Relaxed structures: Re(0001) on NbN(110) (rock salt structure)

The metal film is strained to fit the substrate, and the learned potential PET-MAD placed it. DFT then relaxed the substrate's upper half and the film's two nearest planes, with the rest of the film rigid.

The interface (36 N, 36 Nb and 48 Re atoms), relaxed in r2SCAN+rVV10:
120
Lattice="3.1134 4.4031 0 -12.4538 8.8062 0 0 0 27.5594" pbc="T T F"
N 0 2.194 5.5
N -6.227 6.598 5.5
N -3.114 6.598 5.5
N 0 6.598 5.5
N -9.341 11.001 5.5
N -6.227 11.001 5.5
Nb 0 0.022 5.72
Nb -6.227 4.425 5.72
Nb -3.114 4.425 5.72
Nb 0 4.425 5.72
Nb -9.341 8.828 5.72
Nb -6.227 8.828 5.72
Nb -1.557 1.99 6.86
Nb -7.784 6.393 6.86
Nb -4.67 6.393 6.86
Nb -1.557 6.393 6.86
Nb -10.897 10.796 6.86
Nb -7.784 10.796 6.86
N -4.67 4.137 7.06
N -1.557 4.137 7.06
N 1.557 4.137 7.06
N -10.897 8.54 7.06
N -7.784 8.54 7.06
N -4.67 8.54 7.06
Nb 0 0 8.599
N -3.113 2.201 8.599
N 0 2.201 8.599
Nb -6.227 4.403 8.599
Nb -3.114 4.403 8.599
Nb 0 4.403 8.599
N -9.34 6.605 8.599
N -6.227 6.605 8.599
N -3.113 6.605 8.599
Nb -9.34 8.806 8.599
Nb -6.227 8.806 8.599
N -9.34 11.008 8.599
N -10.894 8.837 10.043
N -1.547 4.509 10.05
N 1.555 4.494 10.065
Nb -7.789 6.397 10.116
Nb -4.662 6.41 10.081
N -4.645 8.609 10.145
N -7.748 8.699 10.144
Nb -1.534 2.302 10.218
Nb 1.532 2.275 10.225
N -4.753 4.357 10.236
Nb -1.493 6.698 10.173
Nb -7.85 10.98 10.2
Nb 0.002 4.186 11.641
Nb -9.328 12.957 11.622
N 0.006 1.96 11.74
Nb -2.998 4.261 11.664
N 0.037 6.432 11.727
N -3.101 6.548 11.712
N -6.214 6.572 11.664
Nb -9.482 8.584 11.691
N -6.272 10.838 11.713
Nb -6.094 8.737 11.848
N -9.369 10.751 11.758
Nb -3.289 8.771 11.894
N -4.582 4.291 13.143
N 1.559 4.257 13.141
N -1.517 4.316 13.159
Nb -4.664 6.389 13.225
Nb -7.78 6.54 13.189
Nb -1.519 6.632 13.243
N -10.968 8.634 13.179
N -7.861 8.658 13.151
Nb -1.543 2.139 13.262
Nb -7.796 10.835 13.319
Nb -10.913 10.922 13.285
N -4.797 8.654 13.58
Re -1.449 4.422 15.209
Re -8.306 8.353 15.214
Re 1.539 4.274 15.255
Re -4.38 4.517 15.271
Re -6.969 5.142 15.304
Re -11.145 8.51 15.257
Re -5.587 7.624 15.416
Re -0.036 2.058 15.534
Re 0.082 6.541 15.569
Re -2.888 6.726 15.592
Re -6.48 10.386 15.588
Re -9.491 10.664 15.554
Re -7.181 6.984 17.383
Re -0.012 3.848 17.48
Re -2.905 4.12 17.474
Re -9.938 7.56 17.514
Re -9.617 12.323 17.546
Re -1.533 1.61 17.62
Re -5.758 4.382 17.558
Re -4.374 6.641 17.597
Re -5.489 9.148 17.599
Re -8.273 9.621 17.601
Re -11.115 10.067 17.581
Re -1.372 6.316 17.679
Re -0.081 2.119 19.764
Re -2.935 2.486 19.764
Re 1.476 4.321 19.764
Re -1.378 4.687 19.764
Re -4.232 5.054 19.764
Re -7.086 5.421 19.764
Re -2.675 7.256 19.764
Re -5.529 7.623 19.764
Re -8.383 7.99 19.764
Re -11.237 8.357 19.764
Re -6.826 10.191 19.764
Re -9.68 10.558 19.764
Re -1.551 1.508 21.989
Re 0.006 3.709 21.989
Re -2.848 4.076 21.989
Re -5.702 4.443 21.989
Re -1.291 6.278 21.989
Re -4.145 6.644 21.989
Re -6.999 7.011 21.989
Re -9.853 7.378 21.989
Re -5.443 9.213 21.989
Re -8.297 9.58 21.989
Re -11.151 9.947 21.989
Re -9.594 12.148 21.989

The substrate's slab alone (36 N and 36 Nb atoms), relaxed in r2SCAN+rVV10:
72
Lattice="3.1134 4.4031 0 -12.4538 8.8062 0 0 0 27.5594" pbc="T T F"
N 0 2.194 5.5
N -6.227 6.598 5.5
N -3.114 6.598 5.5
N 0 6.598 5.5
N -9.341 11.001 5.5
N -6.227 11.001 5.5
Nb 0 0.022 5.72
Nb -6.227 4.425 5.72
Nb -3.114 4.425 5.72
Nb 0 4.425 5.72
Nb -9.341 8.828 5.72
Nb -6.227 8.828 5.72
Nb -1.557 1.99 6.86
Nb -7.784 6.393 6.86
Nb -4.67 6.393 6.86
Nb -1.557 6.393 6.86
Nb -10.897 10.796 6.86
Nb -7.784 10.796 6.86
N -4.67 4.137 7.06
N -1.557 4.137 7.06
N 1.557 4.137 7.06
N -10.897 8.54 7.06
N -7.784 8.54 7.06
N -4.67 8.54 7.06
Nb 0 0 8.599
N -3.113 2.201 8.599
N 0 2.201 8.599
Nb -6.227 4.403 8.599
Nb -3.114 4.403 8.599
Nb 0 4.403 8.599
N -9.34 6.605 8.599
N -6.227 6.605 8.599
N -3.113 6.605 8.599
Nb -9.34 8.806 8.599
Nb -6.227 8.806 8.599
N -9.34 11.008 8.599
Nb -1.555 1.942 10.04
Nb -4.665 6.337 10.035
Nb -7.782 10.747 10.04
N -1.556 4.139 10.135
Nb -7.79 6.339 10.051
Nb -1.56 6.333 10.052
N -10.896 8.542 10.133
N -4.669 8.544 10.128
Nb -10.901 10.736 10.054
N -4.67 4.152 10.2
N 1.556 4.157 10.2
N -7.785 8.561 10.2
N -6.216 6.414 11.648
N -0.011 2.012 11.662
N -3.128 6.413 11.659
N 0.007 6.414 11.657
N -9.331 10.818 11.657
N -6.238 10.82 11.66
Nb -3.083 4.208 11.891
Nb -0.037 4.214 11.89
Nb -9.374 8.619 11.891
Nb -6.181 8.614 11.878
Nb -3.158 8.617 11.881
Nb -9.3 13.015 11.884
Nb -1.556 2.224 13.082
N -4.674 4.185 13.063
N 1.557 4.19 13.063
Nb -7.781 6.173 13.07
Nb -1.561 6.175 13.072
Nb -4.673 6.636 13.083
N -7.78 8.595 13.062
Nb -10.9 10.571 13.074
Nb -7.78 11.027 13.081
N -1.558 4.194 13.495
N -10.897 8.596 13.495
N -4.67 8.602 13.501

The substrate's slab alone (36 N and 36 Nb atoms), relaxed in r2SCAN+rVV10:
72
Lattice="3.1134 4.4031 0 -12.4538 8.8062 0 0 0 27.5594" pbc="T T F"
N 0 2.194 5.5
N -6.227 6.598 5.5
N -3.114 6.598 5.5
N 0 6.598 5.5
N -9.341 11.001 5.5
N -6.227 11.001 5.5
Nb 0 0.022 5.72
Nb -6.227 4.425 5.72
Nb -3.114 4.425 5.72
Nb 0 4.425 5.72
Nb -9.341 8.828 5.72
Nb -6.227 8.828 5.72
Nb -1.557 1.99 6.86
Nb -7.784 6.393 6.86
Nb -4.67 6.393 6.86
Nb -1.557 6.393 6.86
Nb -10.897 10.796 6.86
Nb -7.784 10.796 6.86
N -4.67 4.137 7.06
N -1.557 4.137 7.06
N 1.557 4.137 7.06
N -10.897 8.54 7.06
N -7.784 8.54 7.06
N -4.67 8.54 7.06
Nb 0 0 8.599
N -3.113 2.201 8.599
N 0 2.201 8.599
Nb -6.227 4.403 8.599
Nb -3.114 4.403 8.599
Nb 0 4.403 8.599
N -9.34 6.605 8.599
N -6.227 6.605 8.599
N -3.113 6.605 8.599
Nb -9.34 8.806 8.599
Nb -6.227 8.806 8.599
N -9.34 11.008 8.599
Nb -1.557 2.03 10.074
Nb -7.784 6.434 10.074
Nb -4.67 6.434 10.074
Nb -1.557 6.434 10.074
Nb -10.897 10.837 10.074
Nb -7.784 10.837 10.074
N -4.671 4.231 10.174
N -1.558 4.232 10.174
N 1.555 4.232 10.174
N -10.898 8.635 10.174
N -7.785 8.635 10.174
N -4.671 8.635 10.174
N -0.001 1.874 11.662
N -6.228 6.277 11.662
N -3.114 6.277 11.662
N -0.001 6.277 11.662
N -9.341 10.68 11.662
N -6.228 10.68 11.662
Nb -3.117 4.115 11.92
Nb -0.004 4.115 11.92
Nb -9.344 8.518 11.92
Nb -6.231 8.518 11.92
Nb -3.117 8.518 11.92
Nb -9.344 12.921 11.92
Nb -1.559 2.133 13.022
Nb -7.786 6.536 13.022
Nb -4.672 6.536 13.022
Nb -1.559 6.536 13.022
Nb -10.899 10.939 13.022
Nb -7.786 10.939 13.022
N -4.673 4.322 13.278
N -1.56 4.322 13.278
N 1.553 4.322 13.278
N -10.9 8.725 13.278
N -7.787 8.725 13.278
N -4.673 8.725 13.278

The strained film alone (48 Re atoms), relaxed in r2SCAN+rVV10:
48
Lattice="3.1134 4.4031 0 -12.4538 8.8062 0 0 0 27.5594" pbc="T T F"
Re -0.345 2.603 15.613
Re -3.199 2.97 15.613
Re 1.212 4.804 15.613
Re -1.642 5.171 15.613
Re -4.496 5.538 15.613
Re -7.35 5.905 15.613
Re -2.939 7.74 15.613
Re -5.793 8.106 15.613
Re -8.647 8.473 15.613
Re -11.501 8.84 15.613
Re -7.09 10.675 15.613
Re -9.944 11.042 15.613
Re 1.003 1.646 17.686
Re -1.851 2.013 17.686
Re 2.56 3.848 17.686
Re -0.294 4.215 17.686
Re -3.148 4.582 17.686
Re -6.002 4.949 17.686
Re -1.591 6.783 17.686
Re -4.445 7.15 17.686
Re -7.299 7.517 17.686
Re -10.153 7.884 17.686
Re -5.742 9.719 17.686
Re -8.596 10.086 17.686
Re -0.364 2.613 19.935
Re -3.218 2.98 19.935
Re 1.193 4.814 19.935
Re -1.661 5.181 19.935
Re -4.515 5.548 19.935
Re -7.369 5.915 19.935
Re -2.958 7.75 19.935
Re -5.812 8.117 19.935
Re -8.667 8.484 19.935
Re -11.521 8.851 19.935
Re -7.11 10.685 19.935
Re -9.964 11.052 19.935
Re 1.02 1.634 22.16
Re -1.834 2.001 22.16
Re 2.576 3.836 22.16
Re -0.277 4.203 22.16
Re -3.132 4.57 22.16
Re -5.986 4.937 22.16
Re -1.575 6.771 22.16
Re -4.429 7.138 22.16
Re -7.283 7.505 22.16
Re -10.137 7.872 22.16
Re -5.726 9.707 22.16
Re -8.58 10.074 22.16
